Relaxed structures from a DFT study of interstitial F in amorphous InGaZnO4 of low density (5.53 g/cm³)

They can include metastable forms and reference structures, such as a clean host or a free molecule. Learned potentials proposed many of the starting structures, and made any amorphous part.

A periodic cell (1 F, 24 Ga, 24 In, 96 O and 24 Zn atoms, charge -1), relaxed in r2SCAN:
169
Lattice="13.1425 0 0 0 13.1425 0 0 0 13.1425" pbc="T T T"
O 3.688 0.07 0.09
Zn 5.402 4.375 0.104
Zn 7.638 2.044 0.233
Zn 10.078 7.159 0.25
O 11.285 1.151 0.358
O 11.96 7.492 0.379
O 5.306 10.753 0.447
O 3.607 5.096 0.607
O 11.361 4.331 0.754
Ga 6.574 12.085 0.87
Ga 8.414 9.651 0.988
Ga 2.325 8.306 1.093
In 11.747 9.854 1.096
O 4.158 7.853 1.166
O 7.044 8.367 1.195
O 2.622 10.122 1.232
Zn 2.344 3.641 1.293
In 12.881 5.718 1.29
O 0.856 13.018 1.283
O 6.223 5.445 1.483
Ga 5.383 9.224 1.508
O 8.018 11.278 1.539
Ga 12.243 0.35 1.668
O 9.974 8.971 1.719
In 9.535 4.139 1.795
O 9.127 6.223 1.777
Zn 3.92 0.606 1.921
Ga 4.514 6.152 1.957
O 8.206 2.368 2.109
O 11.567 11.792 2.057
Ga 7.326 6.763 2.183
O 5.886 0.038 2.267
O 3.594 2.437 2.276
O 1.444 7.19 2.314
In 1.514 11.363 2.401
O 0.949 4.308 2.553
O 0.071 9.653 2.562
O 12.195 1.609 3.042
O 11.972 6.763 3.084
O 5.644 9.885 3.2
O 3.318 12.418 3.331
O 3.634 5.163 3.363
O 5.415 7.02 3.413
In 10.049 7.76 3.372
Ga 0.222 8.015 3.441
In 6.956 1.573 3.512
O 10.288 3.983 3.729
Ga 3.961 3.355 3.777
O 7.987 7.474 3.792
In 5.318 11.782 3.876
In 10.42 1.918 4.12
Ga 1.643 5.201 4.072
In 11.828 11.324 4.139
O 0.66 11.978 4.16
In 0.148 2.811 4.307
O 5.628 3.024 4.424
O 10.782 9.57 4.369
Zn 6.27 8.561 4.489
Zn 11.428 5.375 4.55
O 2.358 3.462 4.809
Ga 4.146 6.568 4.755
O 6.132 0.279 4.928
O 10.82 13.021 4.869
O 8.581 1.545 5.007
O 0.03 4.76 5.038
O 2.308 6.588 5.052
In 2.287 12.92 5.121
O 0.212 8.31 5.248
O 10.348 6.849 5.345
Zn 8.393 6.608 5.562
O 4.511 8.223 5.608
O 0.93 1.312 5.772
O 11.619 2.399 5.839
O 5.229 10.961 5.8
Zn 9.131 12.859 5.84
O 3.622 1.341 5.949
O 7.948 11.44 5.9
Zn 6.083 4.221 6.01
In 11.455 8.596 6.041
Ga 5.431 1.36 6.234
O 4.897 5.628 6.162
O 7.979 4.875 6.307
O 7.279 8.096 6.263
Ga 2.283 2.501 6.422
Zn 8.413 2.861 6.394
Zn 1.472 7.479 6.53
In 12.097 0.412 6.624
In 3.715 9.842 6.626
O 2.556 11.556 6.565
O 12.313 11.395 6.655
Zn 8.094 9.734 6.887
Ga 6.438 11.779 6.906
O 6.523 2.608 7.006
In 5.625 7.27 7.283
O 9.919 9.424 7.353
Zn 0.916 10.884 7.381
O 5.577 0.097 7.644
Zn 11.597 3.236 7.588
O 1.935 9.146 7.579
O 10.067 13.039 7.633
O 9.532 3.146 7.977
O 2.203 3.28 7.995
O 11.964 8.047 7.979
Zn 10.807 11.196 8.009
O 1.428 6.656 8.313
O 4.681 8.833 8.314
O 6.982 10.666 8.275
In 8.239 4.973 8.419
O 12.262 1.451 8.476
O 12.416 4.625 8.533
Zn 1.231 4.792 8.725
O 6.538 6.142 8.736
Ga 10.243 8.115 8.669
O 9.848 6.292 8.802
In 9.583 1.345 9.101
Ga 0.15 7.662 9.143
O 1.165 11.831 9.053
Ga 5.895 0.919 9.255
O 5.048 2.589 9.532
In 2.853 8.74 9.555
O 7.64 0.749 9.737
Zn 3.091 2.733 9.664
Ga 11.331 5.47 9.717
O 11.427 10.69 9.718
In 5.837 9.989 9.823
Ga 0.091 1.248 10.009
In 2.947 12.324 9.962
O 9.441 8.853 10.093
O 0.847 8.972 10.25
O 1.986 1.191 10.28
O 7.711 4.059 10.267
O 3.878 10.436 10.34
O 4.797 0.026 10.442
Zn 5.538 6.663 10.35
O 2.215 4.335 10.519
O 12.289 6.849 10.465
O 3.663 7.112 10.455
Ga 5.979 3.611 10.718
In 0.142 11.007 10.707
O 6.513 8.278 10.808
O 10.477 4.454 10.931
O 10.125 1.491 11.028
O 12.797 2.774 11.038
Ga 10.319 10.202 11.177
F 6.95 11.063 11.224
Zn 8.043 12.715 11.238
Ga 8.219 8.114 11.292
O 12.853 13.087 11.304
O 5.213 5.101 11.425
Ga 8.801 4.752 11.587
O 9.661 11.829 11.678
Ga 1.048 3.639 11.794
O 1.972 11.657 11.798
In 2.804 6.001 11.945
O 8.749 6.516 12.038
Zn 13.08 7.924 11.98
Zn 10.986 13.132 11.963
Zn 5.112 0.858 12.188
O 11.995 9.994 12.198
In 11.075 2.914 12.314
O 5.925 2.683 12.404
O 9.127 9.199 12.486
In 1.609 0.47 12.562
O 1.79 7.798 12.589
O 6.984 0.272 12.784
O 0.919 5.182 12.762
Zn 3.529 11.138 12.864
O 1.818 2.481 12.98
O 8.855 3.534 12.965

A periodic cell (1 F, 24 Ga, 24 In, 96 O and 24 Zn atoms, charge -1), relaxed in HSE06:
169
Lattice="13.1425 0 0 0 13.1425 0 0 0 13.1425" pbc="T T T"
O 3.676 0.085 0.117
Zn 5.398 4.404 0.077
Zn 7.622 2.054 0.241
Zn 10.079 7.127 0.252
O 11.286 1.151 0.353
O 11.954 7.454 0.371
O 5.304 10.762 0.478
O 3.607 5.123 0.584
O 11.359 4.311 0.76
Ga 6.572 12.09 0.906
Ga 8.409 9.649 0.985
Ga 2.314 8.315 1.112
In 11.725 9.883 1.106
O 4.147 7.878 1.189
O 7.04 8.376 1.206
Zn 2.346 3.652 1.274
In 12.873 5.702 1.277
O 2.602 10.131 1.27
O 0.835 13.004 1.279
O 6.214 5.465 1.469
Ga 5.383 9.232 1.53
O 8.028 11.277 1.531
Ga 12.231 0.36 1.672
O 9.974 8.97 1.711
In 9.534 4.122 1.79
O 9.119 6.199 1.769
Ga 4.513 6.168 1.946
Zn 3.917 0.617 1.95
O 8.173 2.387 2.112
O 11.557 11.804 2.075
Ga 7.331 6.761 2.169
O 5.882 0.038 2.294
O 3.596 2.454 2.263
O 1.439 7.205 2.331
In 1.485 11.368 2.415
O 0.952 4.323 2.534
O 0.055 9.652 2.539
O 12.194 1.609 3.056
O 11.954 6.768 3.068
O 5.66 9.914 3.209
O 3.631 5.178 3.344
O 5.413 7.027 3.408
In 10.049 7.771 3.365
Ga 0.199 8.021 3.428
O 3.304 12.426 3.352
In 6.957 1.584 3.527
O 10.285 3.965 3.716
Ga 3.966 3.377 3.752
O 7.999 7.465 3.773
In 5.3 11.795 3.898
Ga 1.645 5.2 4.055
In 11.811 11.338 4.149
In 10.437 1.923 4.153
O 0.645 11.964 4.168
In 0.157 2.804 4.308
O 5.632 3.044 4.385
O 10.799 9.571 4.373
Zn 11.427 5.369 4.518
Zn 6.27 8.56 4.476
Ga 4.141 6.58 4.745
O 2.369 3.458 4.791
O 6.133 0.289 4.929
O 10.824 13.024 4.89
O 8.592 1.554 5.005
O 0.029 4.746 5.004
O 2.31 6.571 5.053
In 2.272 12.912 5.131
O 0.191 8.291 5.237
O 10.348 6.85 5.323
Zn 8.396 6.603 5.546
O 4.51 8.232 5.593
O 0.945 1.32 5.751
O 5.216 10.979 5.815
O 11.636 2.393 5.851
O 7.953 11.449 5.925
Zn 9.134 12.871 5.861
O 3.624 1.323 5.965
Zn 6.083 4.222 5.978
In 11.447 8.572 6.035
O 4.91 5.64 6.136
O 7.284 8.095 6.244
Ga 5.427 1.338 6.252
O 7.981 4.878 6.316
Ga 2.298 2.503 6.405
Zn 8.399 2.863 6.403
Zn 1.466 7.476 6.519
O 2.556 11.532 6.538
In 12.099 0.417 6.638
In 3.724 9.832 6.63
O 12.327 11.429 6.681
Zn 8.108 9.729 6.886
Ga 6.44 11.762 6.92
O 6.506 2.611 6.98
In 5.64 7.261 7.254
O 9.932 9.415 7.357
Zn 0.933 10.889 7.398
Zn 11.593 3.208 7.625
O 1.947 9.137 7.569
O 5.608 0.092 7.661
O 10.071 13.054 7.659
O 9.52 3.128 7.989
O 2.226 3.293 7.971
O 11.969 8.047 7.97
Zn 10.831 11.2 8.025
O 1.42 6.66 8.31
O 4.681 8.785 8.294
O 6.969 10.631 8.269
In 8.239 4.986 8.418
O 12.323 1.446 8.463
O 12.414 4.62 8.543
Zn 1.234 4.79 8.712
O 6.536 6.14 8.711
Ga 10.259 8.113 8.675
O 9.852 6.29 8.798
In 9.536 1.34 9.114
Ga 0.151 7.668 9.14
O 1.179 11.823 9.076
Ga 5.885 0.904 9.279
O 5.062 2.581 9.537
In 2.852 8.725 9.529
Zn 3.094 2.74 9.647
Ga 11.334 5.473 9.719
O 11.447 10.679 9.734
O 7.626 0.74 9.77
In 5.826 9.949 9.8
Ga 0.104 1.24 10.017
In 2.947 12.32 9.985
O 9.469 8.84 10.106
O 0.858 8.97 10.244
O 3.873 10.437 10.225
O 1.994 1.191 10.282
O 7.727 4.068 10.259
Zn 5.526 6.66 10.328
O 4.777 0.038 10.46
O 2.215 4.338 10.518
O 12.283 6.863 10.453
O 3.652 7.128 10.48
Ga 5.999 3.603 10.712
In 0.156 10.999 10.714
O 6.531 8.265 10.782
O 10.165 1.508 10.999
O 10.497 4.471 10.952
O 12.807 2.759 11.051
Ga 10.328 10.202 11.183
F 6.902 11.052 11.204
Ga 8.229 8.113 11.289
Zn 8.014 12.679 11.267
O 12.87 13.074 11.307
O 5.238 5.095 11.398
Ga 8.814 4.748 11.587
O 9.667 11.835 11.648
Ga 1.061 3.627 11.787
O 1.992 11.657 11.811
Zn 10.989 0.001 11.945
In 2.773 6.019 11.948
O 8.752 6.514 12.03
Zn 13.067 7.921 11.986
Zn 5.105 0.862 12.206
O 11.995 9.998 12.22
In 11.085 2.913 12.311
O 5.928 2.691 12.401
O 9.11 9.214 12.481
In 1.603 0.466 12.571
O 1.772 7.796 12.616
O 6.97 0.265 12.808
O 0.92 5.166 12.76
O 1.815 2.469 12.975
O 8.863 3.529 12.959
Zn 3.514 11.175 12.95

A periodic cell (24 Ga, 24 In, 96 O and 24 Zn atoms), relaxed in r2SCAN:
168
Lattice="13.1425 0 0 0 13.1425 0 0 0 13.1425" pbc="T T T"
O 3.697 0.066 0.087
Zn 5.378 4.376 0.092
O 11.299 1.149 0.348
Zn 7.573 2.1 0.291
Zn 10.108 7.056 0.316
O 5.388 10.754 0.349
O 11.967 7.484 0.366
O 3.587 5.095 0.59
O 11.322 4.372 0.739
Ga 6.614 12.1 0.907
Ga 8.387 9.656 1.004
O 4.157 7.851 1.143
Ga 2.325 8.31 1.082
In 11.736 9.847 1.081
O 7.028 8.365 1.202
O 2.676 10.125 1.233
Zn 2.33 3.636 1.275
In 12.888 5.717 1.289
O 0.854 13.001 1.266
O 6.212 5.436 1.463
Ga 5.371 9.239 1.468
O 9.961 8.898 1.625
O 8.015 11.269 1.634
Ga 12.248 0.341 1.669
In 9.515 4.138 1.816
O 9.088 6.206 1.824
Zn 3.917 0.609 1.921
Ga 4.504 6.15 1.931
O 11.55 11.787 2.04
O 8.192 2.37 2.131
Ga 7.277 6.769 2.217
O 5.883 0.046 2.272
O 3.587 2.441 2.257
O 1.444 7.188 2.304
In 1.524 11.352 2.386
O 0.939 4.305 2.544
O 0.086 9.648 2.519
O 12.188 1.606 3.033
O 11.959 6.77 3.07
O 5.588 9.895 3.171
O 3.626 5.167 3.347
O 3.316 12.424 3.326
O 5.436 7.002 3.39
In 10.031 7.77 3.357
Ga 0.216 8.018 3.422
In 6.944 1.566 3.536
O 10.292 3.975 3.735
Ga 3.948 3.356 3.759
O 7.973 7.523 3.803
In 5.302 11.779 3.894
In 10.41 1.911 4.114
Ga 1.631 5.202 4.064
In 11.817 11.336 4.123
O 0.649 11.984 4.13
In 0.138 2.815 4.292
O 10.778 9.573 4.332
O 5.61 3.014 4.415
Zn 11.421 5.387 4.539
Zn 6.255 8.584 4.47
Ga 4.139 6.553 4.727
O 2.346 3.458 4.793
O 10.804 13.023 4.856
O 6.126 0.261 4.951
O 8.572 1.552 5.015
O 0.019 4.761 5.032
O 2.301 6.585 5.045
In 2.263 12.933 5.101
O 0.198 8.315 5.23
O 10.335 6.858 5.332
Zn 8.383 6.63 5.562
O 4.512 8.208 5.566
O 0.914 1.316 5.776
O 11.614 2.396 5.831
O 5.269 10.913 5.817
Zn 9.119 12.871 5.837
O 3.607 1.338 5.946
Zn 6.072 4.208 5.988
In 11.442 8.605 6.021
O 7.953 11.443 5.965
O 4.876 5.609 6.141
Ga 5.411 1.353 6.246
O 7.952 4.895 6.31
O 7.267 8.114 6.279
Ga 2.275 2.507 6.412
Zn 8.398 2.874 6.397
Zn 1.451 7.476 6.514
O 2.557 11.544 6.516
In 12.086 0.418 6.617
In 3.689 9.821 6.564
O 12.312 11.403 6.639
Zn 8.089 9.733 6.907
Ga 6.431 11.784 6.935
O 6.507 2.606 7.003
In 5.616 7.236 7.248
O 9.916 9.424 7.356
Zn 0.919 10.893 7.357
Zn 11.604 3.285 7.534
O 1.923 9.148 7.549
O 10.076 13.043 7.609
O 5.548 0.088 7.659
O 9.543 3.182 7.959
O 2.19 3.284 7.986
O 11.957 8.042 7.958
Zn 10.806 11.197 7.993
O 1.44 6.674 8.318
O 4.646 8.796 8.261
In 8.227 4.989 8.419
O 7.009 10.715 8.363
O 12.189 1.455 8.506
O 12.419 4.63 8.532
Zn 1.234 4.804 8.717
Ga 10.245 8.106 8.665
O 6.545 6.193 8.753
O 9.845 6.285 8.806
O 1.187 11.815 9.041
In 9.673 1.379 9.052
Ga 0.123 7.643 9.134
Ga 5.912 0.906 9.263
In 2.808 8.705 9.515
O 5.035 2.558 9.561
O 7.674 0.828 9.68
Zn 3.083 2.746 9.653
Ga 11.317 5.449 9.72
In 5.76 9.899 9.715
O 11.406 10.748 9.721
Ga 0.101 1.255 9.995
In 2.965 12.319 9.955
O 9.484 8.831 10.116
O 0.818 8.961 10.237
O 1.994 1.187 10.257
O 7.697 4.093 10.275
O 3.873 10.403 10.316
Zn 5.542 6.681 10.363
O 2.193 4.337 10.512
O 12.28 6.825 10.46
O 3.673 7.134 10.463
O 4.86 13.091 10.455
Ga 5.973 3.611 10.713
In 0.142 10.997 10.689
O 6.52 8.344 10.831
O 10.451 4.421 10.921
O 12.761 2.757 11.044
O 9.993 1.439 11.073
Ga 10.286 10.254 11.17
Zn 8.325 0.064 11.334
Ga 8.239 8.131 11.312
O 12.874 13.084 11.285
O 5.206 5.103 11.413
Ga 8.79 4.772 11.6
O 9.634 11.889 11.675
Ga 1.02 3.636 11.784
O 1.99 11.652 11.783
In 2.788 6.004 11.934
Zn 13.074 7.902 11.966
Zn 11.054 13.106 11.971
O 8.774 6.543 12.068
Zn 5.12 0.844 12.182
O 11.956 10.023 12.186
In 11.04 2.909 12.332
O 5.914 2.675 12.403
O 8.952 9.402 12.421
In 1.617 0.464 12.555
O 1.782 7.804 12.58
O 0.902 5.18 12.75
O 7.012 0.269 12.783
Zn 3.552 11.149 12.864
O 1.804 2.477 12.959
O 8.835 3.546 12.974
